Relaxed surfaces of Re4Ta2B3 (Ima2)

Miller indices refer to the conventional cell with roughly a = 14.1 Å, b = 5.6 Å, c = 5.6 Å. A slab's termination, or an adsorbate's site, needn't be the most stable one. Unless it was free, the lattice is the bulk crystal's, which may come from another functional.

A (100) slab (24 B, 32 Re and 16 Ta atoms), relaxed in r2SCAN+rVV10 with the first 28 atoms held:
72
Lattice="5.5792 0 0 0 11.0504 0 0 0 28.9868" pbc="T T F"
B 5.563 0 12.049
B 2.774 2.763 12.049
B 5.563 5.525 12.049
B 2.774 8.288 12.049
Re 1.8 0.965 13.237
Re 4.589 1.797 13.237
Ta 0.905 3.678 13.249
Ta 3.694 4.61 13.249
Re 1.8 6.49 13.237
Re 4.589 7.323 13.237
Ta 0.905 9.203 13.249
Ta 3.694 10.135 13.249
B 0 0.04 14.493
B 2.79 2.723 14.493
B 0 5.565 14.493
B 2.79 8.248 14.493
Re 3.724 0.902 15.571
Re 0.934 1.861 15.571
Re 4.657 3.694 15.571
Re 1.868 4.594 15.571
Re 3.724 6.427 15.571
Re 0.934 7.386 15.571
Re 4.657 9.219 15.571
Re 1.868 10.119 15.571
B 0 0.04 16.648
B 2.79 2.723 16.648
B 0 5.565 16.648
B 2.79 8.248 16.648
B 2.755 2.779 7.822
B 5.544 5.509 7.822
B 5.546 0 7.975
B 2.756 8.287 7.975
Re 4.601 1.808 8.548
Re 1.811 6.479 8.548
Re 1.797 0.94 8.566
Re 0.947 3.68 8.554
Re 3.737 4.608 8.554
Re 4.587 7.348 8.566
Re 0.939 9.26 8.645
Re 3.728 10.078 8.645
B 2.787 2.804 9.698
B 5.576 5.484 9.698
Ta 3.708 0.902 10.822
Ta 0.883 1.819 10.826
Re 4.563 3.742 10.848
Re 1.773 4.546 10.848
Ta 3.672 6.469 10.826
Ta 0.919 7.385 10.822
Re 4.556 9.265 10.837
Re 1.766 10.073 10.837
Re 1.771 0.99 17.931
Re 4.559 1.777 17.947
Ta 0.912 3.684 17.928
Ta 3.701 4.604 17.928
Re 1.77 6.511 17.947
Re 4.56 7.298 17.931
Ta 0.881 9.193 17.871
Ta 3.671 10.145 17.871
B 5.555 0.012 19.137
B 2.798 2.676 19.148
B 0.009 5.611 19.148
B 2.765 8.276 19.137
Re 4.54 9.254 20.119
Re 1.751 10.084 20.119
Re 4.617 3.745 20.241
Re 1.828 4.543 20.241
Ta 0.933 1.799 20.341
Ta 3.723 6.489 20.341
Ta 3.732 0.864 20.374
Ta 0.942 7.424 20.374
B 2.837 2.827 21.017
B 0.048 5.461 21.017

A (100) slab (12 B, 16 Re and 8 Ta atoms), relaxed in r2SCAN+rVV10 with the first 12 atoms held:
36
Lattice="5.5252 0 0 0 5.5792 0 0 0 27.7426" pbc="T T F"
Re 3.664 0.934 12.172
Re 0.932 1.868 12.172
Re 4.623 3.724 12.172
Re 1.831 4.657 12.172
B 5.485 0 13.249
B 2.802 2.79 13.249
Ta 1.847 0.905 14.493
Re 4.56 1.8 14.505
Ta 0.915 3.694 14.493
Re 3.728 4.589 14.505
B 2.763 2.774 15.694
B 0 5.563 15.694
Ta 3.684 0.916 7.404
Ta 4.604 3.705 7.404
Re 0.975 1.82 7.618
Re 1.788 4.61 7.618
B 2.785 2.768 8.508
B 5.503 5.557 8.508
Re 4.527 1.751 9.779
Re 3.761 4.541 9.779
Ta 1.857 0.885 9.86
Ta 0.905 3.675 9.86
B 2.816 2.784 11.101
B 5.471 5.574 11.101
Ta 3.679 0.9 16.912
Re 0.971 1.782 16.896
Ta 4.609 3.689 16.912
Re 1.792 4.572 16.896
B 0.058 0 18.057
B 2.705 2.79 18.057
Re 1.833 0.942 19.201
Re 4.558 1.801 19.207
Re 0.93 3.731 19.201
Re 3.73 4.591 19.207
B 2.747 2.767 19.963
B 0.016 5.557 19.963

A (312) slab (30 B, 40 Re and 20 Ta atoms), relaxed in r2SCAN+rVV10 with the first 30 atoms held:
90
Lattice="8.0637 0 0 -1.8558 12.2391 0 0 0 24.8905" pbc="T T F"
Re 2.115 1.575 10.607
Ta 4.176 5.655 10.566
Ta 6.292 9.741 10.591
B 2.156 9.045 10.718
B 6.158 0.941 10.766
B 0.228 5.059 10.841
B 2.11 5.344 11.85
B 0.237 1.222 11.909
B 4.283 9.411 11.866
Re 4.161 0.682 12.026
Re 6.256 4.766 12.039
Re 0.236 8.78 12.073
Re 0.856 3.426 12.431
Ta 3.531 3.443 12.395
Re 2.948 7.51 12.357
Ta 5.646 7.53 12.419
Re -0.377 11.58 12.425
Re 5.043 11.593 12.371
Ta 6.255 2.204 12.791
Re 0.223 6.277 12.807
Ta 2.283 10.356 12.766
B 2.119 1.508 12.918
B 4.265 5.643 12.966
B 6.399 9.761 13.041
B 0.217 10.046 14.05
B 4.246 1.874 14.066
B 6.408 5.924 14.109
Re 2.268 5.384 14.226
Re 4.363 9.467 14.239
Re 0.199 1.243 14.273
B 0.105 0.107 7.639
B 1.842 0.498 7.648
B 2.113 4.115 7.622
B 4.134 8.281 7.678
B 3.802 4.455 7.849
B 5.908 8.621 7.838
Re 2.011 11.769 7.884
Re 0.648 2.309 7.975
Re 5.882 3.632 7.98
Ta 5.461 6.303 7.997
Re 2.68 6.371 8.025
Re -0.041 7.747 7.969
Ta -0.408 10.417 7.999
Re 4.81 10.511 7.991
Re 3.329 2.218 8.146
Ta 6.085 1.002 8.244
Ta 0.131 5.1 8.269
Re 2.225 9.143 8.399
B 4.062 0.679 9.714
B 6.244 4.776 9.756
B 0.321 8.845 9.774
Re 0.103 0.084 9.924
Re 2.137 4.094 9.91
Re 4.241 8.229 9.916
Re 4.847 2.772 10.226
Ta 7.573 2.829 10.198
Re 1.536 6.889 10.201
Re 6.948 6.859 10.225
Ta 3.59 10.981 10.171
Re 0.909 10.983 10.268
Re 2.868 0.001 14.572
Re -0.431 4.111 14.578
Re 4.941 4.078 14.613
Ta 1.66 8.106 14.643
Re -1.052 8.155 14.633
Ta 3.754 12.201 14.675
Ta 2.19 2.838 14.94
Ta 4.343 6.91 14.931
Re 6.336 10.981 14.931
B 0.233 6.242 15.128
B 6.308 2.227 15.15
B 2.345 10.369 15.156
Re 0.361 10.102 16.415
Re 4.283 1.908 16.456
Re 6.373 6.013 16.48
Re 1.035 4.738 16.696
B 2.65 6.65 16.748
Re 5.797 8.774 16.748
Re 3.137 8.859 16.703
Re 7.068 0.715 16.758
B 4.718 10.734 16.846
Ta 1.696 0.579 16.87
Re 6.542 3.398 16.904
Ta 3.864 4.652 16.921
Ta 0.454 7.508 17.103
Ta 2.52 11.552 17.133
B 0.545 2.605 17.171
B 4.44 6.982 17.22
B -1.616 10.932 17.165
B 2.291 2.855 17.256

A (211) slab (18 B, 24 Re and 12 Ta atoms), relaxed in r2SCAN+rVV10 with the first 18 atoms held:
54
Lattice="7.8521 0 0 -0.0382 8.0636 0 0 0 24.117" pbc="T T F"
Re 1.996 2.92 10.879
B 0.027 4.246 10.941
B 3.953 4.246 10.941
Ta 1.981 5.618 10.945
Re 0.71 0.203 10.962
Re 3.318 0.201 10.965
Re 5.922 4.996 12.036
Ta 7.233 2.243 12.069
Re 4.564 2.252 12.077
B 3.993 6.39 12.116
Re 5.937 7.641 12.084
B 0.011 6.362 12.166
B 0.049 0.18 13.215
B 4.031 0.208 13.165
Ta 2.019 1.61 13.205
Re 0.638 4.329 13.234
Ta 3.307 4.34 13.238
Re 2.021 6.999 13.235
Ta 5.86 7.67 7.538
B -0.023 6.239 7.616
Re 5.918 4.939 7.65
B 3.98 6.296 7.686
B 3.552 8.022 7.748
Re 4.575 1.963 7.782
Re 7.313 2.022 7.761
B 0.327 8.005 7.771
Ta 3.279 4.177 8.527
Re 2.002 1.395 8.616
Re 1.96 6.758 8.559
Re 0.56 4.214 8.661
Ta 5.903 3.548 9.744
B 0.074 2.124 9.799
B 3.904 2.142 9.84
Re 5.946 0.863 9.866
Re 4.528 6.282 9.908
Ta 7.154 6.338 9.857
Re 5.951 0.962 14.327
B 4.016 2.261 14.282
Ta 5.972 3.7 14.344
Re 7.22 6.3 14.293
Re 4.637 6.366 14.312
B 0.049 2.335 14.357
Re 0.567 0.308 15.484
Re 2.016 3.086 15.519
Re 1.997 5.875 15.54
Ta 3.311 0.335 15.564
B 0.246 4.66 16.069
B 3.73 4.657 16.104
Re 4.606 2.598 16.32
B 0 6.382 16.447
Re 5.915 5.128 16.458
B 3.982 6.364 16.479
Ta 7.322 2.497 16.563
Ta 5.94 7.839 16.65

A (011) slab (18 B, 24 Re and 12 Ta atoms), relaxed in r2SCAN+rVV10 with the first 18 atoms held:
54
Lattice="7.8521 0 0 -3.926 7.0434 0 0 0 25.4071" pbc="T T F"
Ta 1.943 1.2 11.376
Re -1.953 3.522 11.387
Ta 1.943 5.843 11.376
B 3.915 0 12.041
B 7.841 0 12.041
B 3.954 2.444 12.024
B 3.954 4.599 12.024
B -0.028 2.444 12.08
B -0.028 4.599 12.08
Re 5.884 1.188 12.632
Re -1.968 5.855 12.632
Re 1.983 3.522 12.704
Re 0.599 1.188 14.004
Ta 3.269 1.2 14.001
Re -0.646 3.522 14.031
Re 4.598 3.522 14.028
Ta 3.269 5.843 14.001
Re 0.599 5.855 14.004
Ta 5.98 1.202 7.511
Ta -1.872 5.841 7.511
Re 2.219 3.522 7.837
B 3.927 0.293 8.149
B 3.866 2.038 8.11
B 0.151 2.63 8.138
B 0.151 4.413 8.138
B 3.866 5.006 8.11
B 3.927 6.75 8.149
Re 1.801 1.081 8.678
Re -1.887 3.522 8.696
Re 1.801 5.962 8.678
Ta 7.154 1.207 10.02
Ta -0.698 5.836 10.02
Re 3.332 3.522 10.061
Re 4.472 1.187 10.165
Re 0.669 3.522 10.171
Re 4.472 5.856 10.165
Ta 5.852 1.2 15.308
Re 1.941 3.522 15.303
Ta -2 5.843 15.308
B 0.037 2.216 15.934
B 3.945 2.563 15.919
B 3.945 4.481 15.919
B 0.037 4.827 15.934
B 0.007 0.2 15.956
B 0.007 6.843 15.956
Re 1.963 1.16 16.747
Re 1.963 5.883 16.747
Re -1.772 3.522 16.815
Re 4.48 1.232 17.599
Re 4.48 5.811 17.599
Re 0.745 3.522 17.651
Re 3.314 3.522 17.747
Ta 7.161 1.211 17.92
Ta -0.691 5.832 17.92
